Relaxed structures from a DFT study of the Σ55 (756)[11-2] symmetric tilt grain boundary in bcc Mo

They can include metastable forms and reference structures, such as a clean host or a free molecule. Learned potentials proposed many of the starting structures, and made any amorphous part.

One form of the boundary (Mo84), relaxed in r2SCAN:
84
Lattice="7.7178 0 0 -1.2863 6.7454 0 0 0 25.694" pbc="T T T"
Mo 5.662 3.588 0.204
Mo 1.787 1.385 0.516
Mo 4.381 5.932 0.793
Mo 0.504 3.725 1.121
Mo 4.377 1.518 1.421
Mo -0.777 6.045 1.706
Mo 3.087 3.837 1.981
Mo 6.943 1.651 2.336
Mo 1.786 6.189 2.598
Mo 5.68 3.944 2.941
Mo 1.809 1.741 3.197
Mo 4.377 6.299 3.442
Mo 0.464 4.094 3.871
Mo 4.385 1.916 4.169
Mo -0.747 6.433 4.363
Mo 3.043 4.243 4.527
Mo 6.976 2.033 5.156
Mo 1.74 6.49 5.467
Mo 5.72 4.294 5.697
Mo 1.851 2.043 5.758
Mo 4.384 6.592 5.894
Mo 3.311 4.074 6.997
Mo -0.583 6.302 7.063
Mo 4.571 1.809 7.236
Mo 0.662 3.986 7.444
Mo 4.675 6.059 8.209
Mo 2.039 1.551 8.267
Mo 5.973 3.732 8.499
Mo 2.013 6.009 8.806
Mo 7.206 1.485 9.134
Mo 3.319 3.636 9.498
Mo -0.484 5.842 9.747
Mo 4.631 1.321 10.026
Mo 0.771 3.531 10.32
Mo 4.637 5.714 10.709
Mo 2.058 1.186 10.95
Mo 5.916 3.396 11.252
Mo 2.057 5.609 11.551
Mo 7.21 1.082 11.836
Mo 3.349 3.266 12.155
Mo -0.511 5.472 12.449
Mo 4.633 0.942 12.752
Mo 0.769 3.157 13.051
Mo 4.644 5.36 13.363
Mo 2.051 0.814 13.64
Mo 5.928 3.02 13.968
Mo 2.055 5.228 14.268
Mo 7.208 0.701 14.553
Mo 3.345 2.909 14.828
Mo -0.511 5.094 15.183
Mo 4.646 0.556 15.445
Mo 0.752 2.801 15.788
Mo 4.622 5.004 16.044
Mo 2.054 0.446 16.289
Mo 5.967 2.651 16.718
Mo 2.047 4.829 17.016
Mo 7.179 0.312 17.21
Mo 3.388 2.503 17.374
Mo -0.544 4.713 18.003
Mo 4.692 0.256 18.314
Mo 0.711 2.452 18.544
Mo 4.581 4.703 18.605
Mo 2.047 0.153 18.741
Mo 3.121 2.672 19.844
Mo 7.015 0.444 19.91
Mo 1.861 4.936 20.083
Mo 5.77 2.759 20.291
Mo 1.756 0.686 21.056
Mo 4.392 5.194 21.114
Mo 0.459 3.013 21.346
Mo 4.419 0.737 21.653
Mo -0.774 5.261 21.981
Mo 3.113 3.109 22.345
Mo 6.916 0.903 22.594
Mo 1.8 5.424 22.873
Mo 5.661 3.214 23.167
Mo 1.795 1.031 23.556
Mo 4.373 5.559 23.797
Mo 0.516 3.349 24.099
Mo 4.374 1.136 24.398
Mo -0.779 5.664 24.683
Mo 3.083 3.48 25.002
Mo 6.943 1.273 25.296
Mo 1.798 5.804 25.599

One form of the boundary (Mo84), relaxed in r2SCAN:
84
Lattice="7.7178 0 0 -1.2863 6.7454 0 0 0 25.6937" pbc="T T T"
Mo 5.007 4.758 0.162
Mo 1.168 2.559 0.439
Mo 5.009 0.353 0.767
Mo -0.122 4.89 1.067
Mo 3.728 2.672 1.352
Mo 7.592 0.464 1.627
Mo 2.444 5.024 1.982
Mo 6.291 2.816 2.245
Mo 2.467 0.571 2.587
Mo 5.028 5.114 2.843
Mo 1.164 2.926 3.087
Mo 4.969 0.721 3.517
Mo -0.115 5.288 3.815
Mo 3.758 3.06 4.009
Mo 7.549 0.869 4.172
Mo 2.476 5.406 4.802
Mo 6.244 3.116 5.114
Mo 2.506 0.92 5.343
Mo 5.069 5.414 5.403
Mo 1.171 3.219 5.539
Mo 0.093 0.701 6.642
Mo 3.918 2.93 6.709
Mo 0.067 5.182 6.881
Mo 5.162 0.613 7.09
Mo 1.456 2.686 7.854
Mo 5.253 4.924 7.913
Mo 2.754 0.36 8.144
Mo 6.512 2.636 8.452
Mo 2.701 4.857 8.779
Mo 0.1 0.263 9.143
Mo 4.015 2.469 9.393
Mo 0.126 4.694 9.671
Mo 5.27 0.159 9.966
Mo 1.418 2.342 10.354
Mo 5.271 4.559 10.595
Mo 2.697 0.023 10.897
Mo 6.556 2.236 11.196
Mo 2.705 4.455 11.482
Mo -1.157 6.638 11.8
Mo 3.988 2.1 12.095
Mo 0.128 4.314 12.398
Mo 3.982 6.53 12.697
Mo 1.425 1.988 13.009
Mo 5.263 4.187 13.285
Mo 1.422 6.393 13.614
Mo 6.554 1.855 13.913
Mo 2.703 4.074 14.199
Mo -1.16 6.282 14.473
Mo 3.987 1.722 14.829
Mo 0.141 3.929 15.091
Mo 3.964 6.174 15.434
Mo 1.404 1.632 15.69
Mo 5.267 3.819 15.934
Mo 1.462 6.024 16.363
Mo 6.546 1.458 16.662
Mo 2.674 3.686 16.856
Mo -1.117 5.876 17.019
Mo 3.955 1.34 17.649
Mo 0.187 3.63 17.961
Mo 1.363 1.331 18.25
Mo 3.926 5.825 18.19
Mo 5.26 3.526 18.386
Mo 6.338 6.044 19.489
Mo 2.514 3.816 19.556
Mo 6.364 1.563 19.727
Mo 1.27 6.132 19.937
Mo 4.975 4.059 20.701
Mo 1.179 1.821 20.76
Mo 3.677 6.385 20.991
Mo -0.08 4.109 21.299
Mo 3.731 1.888 21.626
Mo 6.331 6.482 21.99
Mo 2.417 4.276 22.24
Mo 6.306 2.052 22.518
Mo 1.162 6.587 22.813
Mo 5.014 4.404 23.201
Mo 1.161 2.186 23.442
Mo 3.735 6.722 23.744
Mo -0.125 4.509 24.043
Mo 3.727 2.291 24.329
Mo 7.588 0.107 24.647
Mo 2.444 4.646 24.942
Mo 6.303 2.431 25.245
Mo 2.45 0.216 25.543

One form of the boundary (Mo84), relaxed in r2SCAN:
84
Lattice="7.7178 0 0 -1.2863 6.7454 0 0 0 25.6933" pbc="T T T"
Mo 6.56 2.233 0.089
Mo 2.701 0.02 0.388
Mo 5.275 4.555 0.69
Mo 1.422 2.338 0.931
Mo 5.274 0.155 1.319
Mo 0.13 4.69 1.614
Mo 4.018 2.466 1.893
Mo 0.104 0.26 2.143
Mo 2.705 4.854 2.507
Mo 6.516 2.633 2.834
Mo 2.758 0.357 3.141
Mo 1.46 2.683 3.431
Mo 5.256 4.92 3.373
Mo 5.165 0.612 4.196
Mo 0.069 5.18 4.403
Mo 0.096 0.698 4.644
Mo 3.92 2.927 4.578
Mo 1.168 3.221 5.746
Mo 2.504 0.923 5.942
Mo 5.065 5.417 5.882
Mo 6.241 3.119 6.172
Mo 2.473 5.408 6.483
Mo 7.544 0.874 7.114
Mo 3.754 3.064 7.278
Mo -0.119 5.292 7.469
Mo 4.965 0.725 7.769
Mo 1.16 2.93 8.198
Mo 5.024 5.118 8.443
Mo 2.463 0.575 8.699
Mo 6.287 2.82 9.041
Mo 2.44 5.028 9.304
Mo 7.588 0.468 9.659
Mo 3.724 2.676 9.934
Mo -0.126 4.894 10.219
Mo 5.005 0.357 10.518
Mo 1.164 2.563 10.847
Mo 5.002 4.762 11.123
Mo 2.446 0.22 11.436
Mo 6.299 2.435 11.735
Mo 2.439 4.65 12.037
Mo 7.584 0.111 12.332
Mo 3.722 2.295 12.65
Mo -0.129 4.513 12.936
Mo 3.731 6.726 13.235
Mo 1.156 2.19 13.537
Mo 5.009 4.408 13.778
Mo 1.158 6.59 14.166
Mo 6.302 2.055 14.461
Mo 2.413 4.28 14.739
Mo 6.328 6.485 14.989
Mo 3.727 1.891 15.353
Mo -0.084 4.113 15.68
Mo 3.674 6.389 15.988
Mo 1.176 1.825 16.22
Mo 4.971 4.062 16.278
Mo 1.267 6.134 17.042
Mo 6.362 1.566 17.249
Mo 2.512 3.819 17.424
Mo 6.335 6.047 17.491
Mo 5.263 3.525 18.592
Mo 1.367 1.329 18.728
Mo 3.927 5.823 18.789
Mo 0.19 3.626 19.019
Mo 3.958 1.338 19.33
Mo -1.112 5.871 19.96
Mo 2.678 3.682 20.124
Mo 6.55 1.453 20.316
Mo 1.467 6.02 20.615
Mo 5.271 3.815 21.044
Mo 1.407 1.628 21.289
Mo 3.969 6.17 21.546
Mo 0.145 3.925 21.888
Mo 3.992 1.718 22.15
Mo -1.156 6.278 22.506
Mo 2.708 4.07 22.78
Mo 6.558 1.851 23.065
Mo 1.427 6.389 23.365
Mo 5.267 4.183 23.694
Mo 1.429 1.984 23.97
Mo 3.986 6.526 24.282
Mo 0.132 4.31 24.581
Mo 3.992 2.096 24.884
Mo -1.152 6.635 25.178
Mo 2.709 4.451 25.497

One form of the boundary (Mo166), relaxed in r2SCAN:
166
Lattice="7.7178 0 0 -2.5726 13.4908 0 0 0 25.4211" pbc="T T T"
Mo 5.878 5.572 0.186
Mo 4.6 12.302 0.179
Mo 2.019 3.383 0.483
Mo 0.746 10.072 0.472
Mo 5.883 1.16 0.782
Mo 4.588 7.872 0.765
Mo -0.536 12.415 1.004
Mo 0.739 5.702 1.105
Mo 4.591 3.505 1.406
Mo 3.315 10.223 1.384
Mo 0.739 1.286 1.689
Mo -0.549 8.008 1.691
Mo 3.29 5.821 2.007
Mo 2.06 12.546 1.956
Mo -1.847 10.315 2.229
Mo -0.556 3.631 2.271
Mo 3.305 1.435 2.58
Mo 2.031 8.16 2.624
Mo 5.852 5.971 2.907
Mo 4.582 12.684 2.903
Mo 2.04 3.732 3.228
Mo 0.795 10.423 3.177
Mo 5.876 1.495 3.433
Mo 4.566 8.272 3.474
Mo -0.495 12.739 3.489
Mo 0.716 6.119 3.836
Mo 4.497 3.881 4.185
Mo 3.271 10.667 4.193
Mo 0.71 1.728 4.441
Mo -0.528 8.386 4.422
Mo 1.982 12.949 4.648
Mo 3.271 6.217 4.719
Mo -0.572 4.033 4.841
Mo -1.8 10.709 4.769
Mo 1.944 8.594 5.493
Mo 5.821 6.358 5.681
Mo -0.732 13.298 5.79
Mo 5.724 2.02 5.891
Mo 1.918 4.217 5.921
Mo 0.658 10.903 5.916
Mo 4.573 8.669 6.013
Mo 4.335 13.223 6.198
Mo 3.154 2.007 6.501
Mo 0.626 6.523 6.689
Mo -2.094 11.052 7.188
Mo -0.716 4.267 7.256
Mo 3.216 6.493 7.297
Mo -0.688 8.745 7.27
Mo 1.852 13.201 7.306
Mo 0.568 1.941 7.446
Mo 4.385 4.164 7.693
Mo 3.01 10.819 7.669
Mo -0.729 13.081 8.226
Mo 5.708 1.791 8.443
Mo 4.394 8.578 8.527
Mo 1.877 4.038 8.638
Mo 0.572 10.728 8.704
Mo 5.743 6.284 8.851
Mo 4.384 12.977 9.047
Mo 1.75 8.371 9.156
Mo 3.122 1.72 9.284
Mo -0.721 3.883 9.67
Mo 5.689 10.61 9.664
Mo 3.102 6.096 9.879
Mo 1.844 12.813 9.91
Mo -0.708 8.268 10.134
Mo 0.566 1.562 10.193
Mo 4.402 3.795 10.463
Mo 3.094 10.5 10.499
Mo 0.551 5.985 10.77
Mo -0.726 12.716 10.832
Mo 5.683 1.436 11.089
Mo 4.401 8.157 11.095
Mo 1.84 3.659 11.382
Mo 0.553 10.351 11.39
Mo 5.691 5.861 11.667
Mo 4.406 12.581 11.705
Mo 3.119 1.324 11.986
Mo 1.835 8.048 11.981
Mo 6.979 3.531 12.29
Mo 5.694 10.233 12.306
Mo 3.123 5.721 12.586
Mo 1.831 12.441 12.611
Mo 0.545 1.188 12.889
Mo -0.733 7.918 12.896
Mo 4.399 3.419 13.183
Mo 3.126 10.108 13.194
Mo 0.557 5.619 13.476
Mo -0.738 12.33 13.493
Mo 5.681 1.076 13.715
Mo 4.406 7.789 13.815
Mo 1.83 3.267 14.094
Mo 0.554 9.985 14.117
Mo 5.694 5.483 14.402
Mo 4.406 12.205 14.4
Mo 3.085 0.945 14.667
Mo 1.855 7.67 14.717
Mo 6.992 3.176 14.94
Mo 5.701 9.86 14.982
Mo 3.114 5.331 15.335
Mo 1.84 12.056 15.291
Mo 0.563 0.807 15.613
Mo -0.707 7.52 15.618
Mo 4.35 3.068 15.888
Mo 3.106 9.759 15.939
Mo -0.731 11.995 16.144
Mo 5.64 0.752 16.2
Mo 0.579 5.219 16.184
Mo 4.429 7.372 16.547
Mo 1.874 2.824 16.904
Mo 0.648 9.61 16.895
Mo 5.674 5.105 17.133
Mo 4.435 11.763 17.151
Mo 3.163 0.542 17.358
Mo 1.874 7.273 17.429
Mo 6.945 2.782 17.479
Mo 5.717 9.458 17.551
Mo 3.201 4.897 18.203
Mo -0.675 7.133 18.391
Mo 5.878 0.193 18.5
Mo 4.487 2.588 18.626
Mo 3.228 9.273 18.632
Mo -0.579 11.471 18.602
Mo 0.573 4.822 18.724
Mo 0.81 0.268 18.908
Mo 1.991 11.484 19.212
Mo 4.519 6.968 19.4
Mo 7.239 2.439 19.899
Mo 3.293 0.29 20.016
Mo 5.833 4.746 19.981
Mo 1.929 6.998 20.008
Mo 5.861 9.224 19.966
Mo 4.577 11.549 20.157
Mo 2.135 2.672 20.379
Mo 0.76 9.327 20.403
Mo 5.874 0.41 20.936
Mo 0.751 4.913 21.238
Mo -0.563 11.7 21.153
Mo 3.268 9.453 21.348
Mo 4.573 2.763 21.414
Mo -0.598 7.207 21.562
Mo 0.761 0.514 21.757
Mo 3.395 5.12 21.867
Mo 2.024 11.771 21.995
Mo -0.544 2.881 22.375
Mo 5.866 9.608 22.381
Mo 3.301 0.678 22.62
Mo 2.043 7.395 22.59
Mo 5.853 5.223 22.845
Mo 4.579 11.929 22.904
Mo 2.051 2.991 23.21
Mo 0.743 9.696 23.173
Mo 5.871 0.774 23.543
Mo 4.594 7.506 23.481
Mo 0.745 5.334 23.806
Mo -0.537 12.055 23.8
Mo 4.593 3.139 24.1
Mo 3.306 9.832 24.093
Mo 0.739 0.91 24.416
Mo -0.546 7.63 24.377
Mo 3.31 5.443 24.691
Mo 2.027 12.167 24.697
Mo -0.549 3.258 25.016
Mo -1.834 9.959 25
Mo 3.314 1.049 25.322
Mo 2.022 7.77 25.296

One form of the boundary (Mo168), relaxed in r2SCAN:
168
Lattice="7.7178 0 0 -2.5726 13.4908 0 0 0 25.7102" pbc="T T T"
Mo 2.71 2.019 0.122
Mo 1.403 8.78 0.207
Mo 5.266 6.563 0.464
Mo 3.997 13.298 0.463
Mo 1.431 4.332 0.721
Mo 0.118 11.108 0.811
Mo 5.298 2.129 1.006
Mo 3.973 8.918 1.119
Mo 0.137 6.706 1.365
Mo -1.159 13.436 1.377
Mo 3.993 4.474 1.613
Mo 2.69 11.235 1.712
Mo 0.148 2.239 1.927
Mo -1.176 9.042 2.009
Mo 2.691 6.816 2.237
Mo 3.996 0.042 2.254
Mo 6.584 4.587 2.432
Mo 5.26 11.357 2.642
Mo 2.712 2.393 2.835
Mo 1.404 9.173 2.945
Mo 6.582 0.164 3.197
Mo 5.281 6.967 3.163
Mo 1.451 4.705 3.392
Mo 0.099 11.482 3.504
Mo 5.276 2.502 3.633
Mo 3.968 9.309 3.842
Mo 1.395 0.326 4.131
Mo 0.094 7.141 4.102
Mo 3.969 4.876 4.333
Mo 2.729 11.581 4.5
Mo 0.21 2.575 4.662
Mo -1.166 9.425 4.727
Mo 3.999 0.437 4.849
Mo 2.692 7.15 4.803
Mo 6.602 4.927 4.879
Mo 5.173 11.765 5.523
Mo 2.634 2.892 5.667
Mo 1.349 9.662 5.825
Mo 6.549 0.589 5.923
Mo 5.144 7.535 5.944
Mo 1.349 5.171 6.032
Mo 5.285 2.928 6.1
Mo 0.091 11.924 6.061
Mo 6.3 5.529 7.14
Mo 2.497 7.69 7.191
Mo 3.772 0.943 7.28
Mo -0.055 3.191 7.334
Mo -1.38 9.878 7.314
Mo 2.515 12.173 7.383
Mo 1.106 0.86 7.623
Mo 3.684 5.362 7.574
Mo -0.088 7.678 7.854
Mo 3.765 9.885 7.992
Mo 4.965 3.17 8.513
Mo -0.171 12.103 8.58
Mo 1.181 5.346 8.659
Mo 6.348 0.821 8.76
Mo 5.022 7.566 8.829
Mo 1.183 9.798 8.97
Mo 2.367 2.973 9.108
Mo 4.963 11.97 9.272
Mo 6.322 5.209 9.582
Mo 2.468 7.437 9.729
Mo 3.724 0.649 9.771
Mo -0.098 2.838 10.042
Mo -1.416 9.631 9.95
Mo 2.458 11.824 10.214
Mo 3.721 5.108 10.388
Mo 1.13 0.546 10.596
Mo -0.119 7.339 10.612
Mo 3.724 9.528 10.836
Mo 5.02 2.743 11.012
Mo -0.145 11.711 11.176
Mo 1.177 4.956 11.269
Mo 6.305 0.412 11.493
Mo 5.015 7.193 11.52
Mo 2.443 2.631 11.845
Mo 1.155 9.407 11.754
Mo 4.994 11.603 12.054
Mo 6.323 4.843 12.18
Mo 3.728 0.296 12.417
Mo 2.443 7.063 12.416
Mo -1.434 9.273 12.657
Mo -0.119 2.495 12.758
Mo 2.435 11.472 12.977
Mo 3.742 4.711 13.062
Mo 1.149 0.192 13.318
Mo -0.121 6.928 13.319
Mo 3.714 9.159 13.576
Mo 5.027 2.383 13.666
Mo -0.153 11.361 13.861
Mo 1.172 4.573 13.974
Mo 6.304 0.055 14.232
Mo 5.008 6.785 14.22
Mo 1.153 9.017 14.468
Mo 2.455 2.256 14.567
Mo 4.997 11.252 14.782
Mo 6.321 4.449 14.865
Mo 2.455 6.674 15.092
Mo 1.149 13.449 15.109
Mo -1.438 8.904 15.287
Mo -0.114 2.134 15.497
Mo 2.433 11.098 15.69
Mo 3.741 4.318 15.8
Mo -0.136 6.524 16.018
Mo -1.437 13.327 16.052
Mo 3.694 8.786 16.247
Mo 5.046 2.009 16.359
Mo -0.131 10.989 16.488
Mo 1.177 4.182 16.698
Mo 5.051 6.35 16.957
Mo 3.75 13.165 16.986
Mo 1.176 8.615 17.188
Mo 2.417 1.91 17.355
Mo 4.935 10.915 17.517
Mo 6.311 4.066 17.582
Mo 2.453 6.341 17.659
Mo -1.457 8.564 17.734
Mo 1.146 13.054 17.704
Mo -0.027 1.726 18.378
Mo 2.511 10.599 18.522
Mo 3.796 3.829 18.68
Mo 0.002 5.956 18.8
Mo -1.403 12.902 18.778
Mo 5.054 1.567 18.916
Mo 3.796 8.32 18.888
Mo -0.14 10.563 18.956
Mo 2.649 5.801 20.046
Mo -1.155 7.961 19.995
Mo 1.373 12.548 20.135
Mo 2.63 1.318 20.238
Mo 6.525 3.613 20.169
Mo 5.2 10.3 20.189
Mo 1.461 8.128 20.429
Mo 4.039 12.63 20.478
Mo 5.234 5.813 20.709
Mo 1.38 3.606 20.847
Mo 5.316 1.387 21.435
Mo 0.181 10.321 21.368
Mo 3.964 8.145 21.514
Mo -1.202 12.67 21.615
Mo 0.123 5.925 21.685
Mo 3.962 3.693 21.825
Mo 2.778 10.518 21.963
Mo 0.182 1.521 22.127
Mo -1.177 8.282 22.437
Mo 2.677 6.054 22.584
Mo 1.421 12.842 22.627
Mo 6.561 3.86 22.805
Mo 5.244 10.652 22.897
Mo 2.688 1.667 23.069
Mo 1.424 8.383 23.243
Mo 5.264 6.152 23.467
Mo 4.015 12.945 23.451
Mo 1.421 3.963 23.691
Mo 0.125 10.748 23.867
Mo 5.29 1.78 24.031
Mo 3.969 8.535 24.124
Mo -1.159 13.079 24.348
Mo 0.13 6.297 24.375
Mo 3.99 4.084 24.609
Mo 2.702 10.86 24.7
Mo 0.151 1.888 24.909
Mo -1.177 8.648 25.035
Mo 2.702 6.428 25.271
Mo 1.418 13.195 25.272
Mo 6.579 4.218 25.512
Mo 5.264 10.996 25.613

One form of the boundary (Mo84), relaxed in r2SCAN:
84
Lattice="7.7178 0 0 -1.2863 6.7454 0 0 0 25.6618" pbc="T T T"
Mo -0.713 5.189 0.13
Mo 3.145 2.988 0.415
Mo 7.01 0.782 0.733
Mo 1.855 5.318 1.015
Mo 5.716 3.098 1.348
Mo 1.854 0.892 1.618
Mo 4.436 5.436 1.922
Mo 0.575 3.235 2.24
Mo 4.423 1.034 2.494
Mo -0.697 5.544 2.833
Mo 3.111 3.367 3.085
Mo 7.016 1.134 3.451
Mo 1.859 5.705 3.719
Mo 5.767 3.478 4.085
Mo 1.851 1.277 4.311
Mo 4.419 5.783 4.534
Mo 4.373 1.484 5.146
Mo 0.496 3.584 5.089
Mo -0.483 5.957 5.543
Mo 3.14 3.781 5.647
Mo 6.521 0.752 6.252
Mo 2.134 6.37 6.732
Mo 5.704 4.375 6.817
Mo 1.958 1.815 6.868
Mo 7.222 2.454 7.774
Mo 3.314 4.397 8.041
Mo -0.579 6.637 8.201
Mo 4.543 2.074 8.31
Mo 0.745 4.431 8.653
Mo 4.558 6.596 8.957
Mo 1.995 2.054 9.466
Mo 5.871 4.274 9.681
Mo 1.991 6.474 9.895
Mo 7.116 1.918 10.304
Mo 3.298 4.127 10.581
Mo -0.573 6.32 10.853
Mo 4.582 1.785 11.126
Mo 0.706 4.023 11.453
Mo 4.57 6.218 11.739
Mo 1.996 1.675 12.062
Mo 5.859 3.887 12.36
Mo 2.002 6.099 12.639
Mo 7.145 1.556 12.961
Mo 3.286 3.757 13.246
Mo -0.578 5.963 13.563
Mo 4.577 1.428 13.846
Mo 0.716 3.648 14.178
Mo 4.578 5.853 14.449
Mo 1.995 1.309 14.752
Mo 5.857 3.51 15.071
Mo 2.009 5.712 15.325
Mo 7.128 1.202 15.663
Mo 3.32 3.378 15.916
Mo -0.584 5.611 16.282
Mo 4.573 1.041 16.549
Mo 0.665 3.267 16.916
Mo 4.581 5.468 17.142
Mo 2.012 0.962 17.364
Mo 5.935 3.161 17.92
Mo 2.058 5.261 17.977
Mo 6.914 0.789 18.374
Mo 3.291 2.965 18.478
Mo -0.09 5.994 19.083
Mo 4.297 0.375 19.563
Mo 0.727 2.371 19.648
Mo 4.474 4.93 19.699
Mo -0.79 4.291 20.605
Mo 3.117 2.348 20.872
Mo 7.011 0.108 21.032
Mo 1.888 4.671 21.141
Mo 5.686 2.314 21.484
Mo 1.874 0.149 21.788
Mo 4.437 4.692 22.297
Mo 0.56 2.471 22.512
Mo 4.44 0.272 22.726
Mo -0.685 4.827 23.135
Mo 3.133 2.619 23.412
Mo 7.005 0.425 23.684
Mo 1.849 4.96 23.957
Mo 5.725 2.722 24.284
Mo 1.862 0.527 24.57
Mo 4.435 5.07 24.893
Mo 0.572 2.858 25.191
Mo 4.429 0.646 25.469

The cleaved cell (Mo84), relaxed in r2SCAN:
84
Lattice="7.7178 0 0 -1.2863 6.7454 0 0 0 38.694" pbc="T T F"
Mo 3.337 4.023 7.06
Mo -0.539 6.201 7.305
Mo 4.619 1.688 7.555
Mo 0.791 3.905 7.797
Mo 4.646 6.079 8.063
Mo 2.063 1.52 8.303
Mo 5.914 3.753 8.558
Mo 2.04 5.997 8.802
Mo 7.198 1.47 9.063
Mo 3.338 3.662 9.46
Mo -0.522 5.866 9.754
Mo 4.632 1.336 10.037
Mo 0.77 3.545 10.337
Mo 4.628 5.748 10.658
Mo 2.053 1.196 10.95
Mo 5.916 3.41 11.263
Mo 2.058 5.622 11.568
Mo 7.201 1.094 11.866
Mo 3.347 3.291 12.185
Mo -0.517 5.484 12.482
Mo 4.631 0.951 12.78
Mo 0.766 3.16 13.083
Mo 4.641 5.367 13.383
Mo 2.049 0.819 13.669
Mo 5.925 3.026 13.998
Mo 2.054 5.243 14.297
Mo 7.204 0.709 14.578
Mo 3.346 2.915 14.847
Mo -0.513 5.108 15.194
Mo 4.643 0.568 15.459
Mo 0.752 2.813 15.8
Mo 4.624 5.013 16.062
Mo 2.051 0.462 16.305
Mo 5.964 2.663 16.723
Mo 2.046 4.84 17.019
Mo 7.177 0.326 17.227
Mo 3.385 2.518 17.402
Mo -0.544 4.717 18.018
Mo 4.696 0.266 18.328
Mo 0.712 2.458 18.573
Mo 4.583 4.711 18.636
Mo 2.049 0.157 18.76
Mo 7.02 0.449 19.927
Mo 3.131 2.667 19.872
Mo 1.867 4.936 20.087
Mo 5.78 2.765 20.316
Mo 1.763 0.682 21.078
Mo 4.394 5.196 21.144
Mo 0.467 3.013 21.381
Mo 4.423 0.736 21.689
Mo -0.772 5.265 22.016
Mo 3.115 3.113 22.373
Mo 6.923 0.907 22.622
Mo 1.805 5.427 22.91
Mo 5.663 3.217 23.201
Mo 1.797 1.03 23.584
Mo 4.374 5.557 23.826
Mo 0.518 3.346 24.114
Mo 4.379 1.136 24.413
Mo -0.774 5.659 24.7
Mo 3.081 3.473 25.026
Mo 6.942 1.268 25.312
Mo 1.799 5.795 25.618
Mo 5.66 3.591 25.914
Mo 1.8 1.379 26.224
Mo 4.38 5.928 26.504
Mo 0.51 3.731 26.83
Mo 4.372 1.515 27.128
Mo -0.775 6.05 27.437
Mo 3.084 3.835 27.747
Mo 6.944 1.644 28.045
Mo 1.8 6.181 28.361
Mo 5.659 3.973 28.659
Mo 1.793 1.76 28.945
Mo 4.366 6.301 29.235
Mo 0.508 4.108 29.635
Mo 4.357 1.889 29.894
Mo -0.774 6.387 30.141
Mo 3.094 4.157 30.392
Mo 6.964 1.971 30.634
Mo 1.82 6.543 30.901
Mo 5.649 4.329 31.144
Mo 1.781 2.094 31.392
Mo 4.366 6.655 31.634

The cleaved cell (Mo84), relaxed in r2SCAN:
84
Lattice="7.7178 0 0 -1.2863 6.7454 0 0 0 38.694" pbc="T T F"
Mo 2.122 6.329 6.923
Mo 3.336 4.009 7.429
Mo -0.502 6.169 7.687
Mo 4.623 1.637 7.934
Mo 0.806 3.868 8.206
Mo 4.69 6.086 8.439
Mo 2.059 1.544 8.695
Mo 5.943 3.758 8.961
Mo 2.072 5.967 9.306
Mo 7.224 1.468 9.493
Mo 3.368 3.655 9.892
Mo -0.499 5.852 10.188
Mo 4.649 1.322 10.485
Mo 0.79 3.52 10.784
Mo 4.647 5.736 11.094
Mo 2.076 1.187 11.393
Mo 5.934 3.397 11.7
Mo 2.078 5.603 12.039
Mo 7.22 1.077 12.296
Mo 3.368 3.278 12.62
Mo -0.499 5.469 12.918
Mo 4.655 0.937 13.22
Mo 0.781 3.141 13.521
Mo 4.671 5.352 13.822
Mo 2.064 0.816 14.108
Mo 5.944 3.012 14.434
Mo 2.072 5.228 14.722
Mo 7.223 0.696 15.015
Mo 3.364 2.905 15.282
Mo -0.489 5.096 15.633
Mo 4.665 0.552 15.894
Mo 0.774 2.805 16.24
Mo 4.64 5.003 16.499
Mo 2.075 0.443 16.74
Mo 5.987 2.655 17.162
Mo 2.069 4.827 17.476
Mo 7.197 0.316 17.664
Mo 3.41 2.499 17.834
Mo -0.523 4.712 18.463
Mo 4.72 0.264 18.775
Mo 0.735 2.456 19.01
Mo 4.608 4.705 19.07
Mo 2.068 0.155 19.195
Mo 3.156 2.688 20.299
Mo 7.049 0.462 20.364
Mo 1.896 4.951 20.545
Mo 5.808 2.776 20.762
Mo 1.8 0.7 21.51
Mo 4.425 5.215 21.581
Mo 0.497 3.032 21.814
Mo 4.455 0.757 22.127
Mo -0.739 5.287 22.453
Mo 3.147 3.127 22.809
Mo 6.956 0.924 23.059
Mo 1.836 5.443 23.345
Mo 5.697 3.237 23.634
Mo 1.827 1.051 24.016
Mo 4.408 5.576 24.252
Mo 0.55 3.368 24.548
Mo 4.415 1.148 24.85
Mo -0.748 5.679 25.138
Mo 3.122 3.501 25.462
Mo 6.974 1.285 25.751
Mo 1.833 5.82 26.052
Mo 5.694 3.611 26.347
Mo 1.833 1.405 26.651
Mo 4.412 5.96 26.964
Mo 0.543 3.748 27.264
Mo 4.41 1.531 27.569
Mo -0.744 6.067 27.884
Mo 3.121 3.872 28.178
Mo 6.977 1.668 28.498
Mo 1.84 6.204 28.796
Mo 5.686 3.991 29.081
Mo 1.832 1.785 29.372
Mo 4.402 6.341 29.771
Mo 0.533 4.121 30.03
Mo 4.405 1.876 30.28
Mo -0.729 6.389 30.526
Mo 3.138 4.202 30.771
Mo 7.002 2.028 31.034
Mo 1.823 6.558 31.283
Mo 5.674 4.325 31.524
Mo 1.831 2.143 31.771
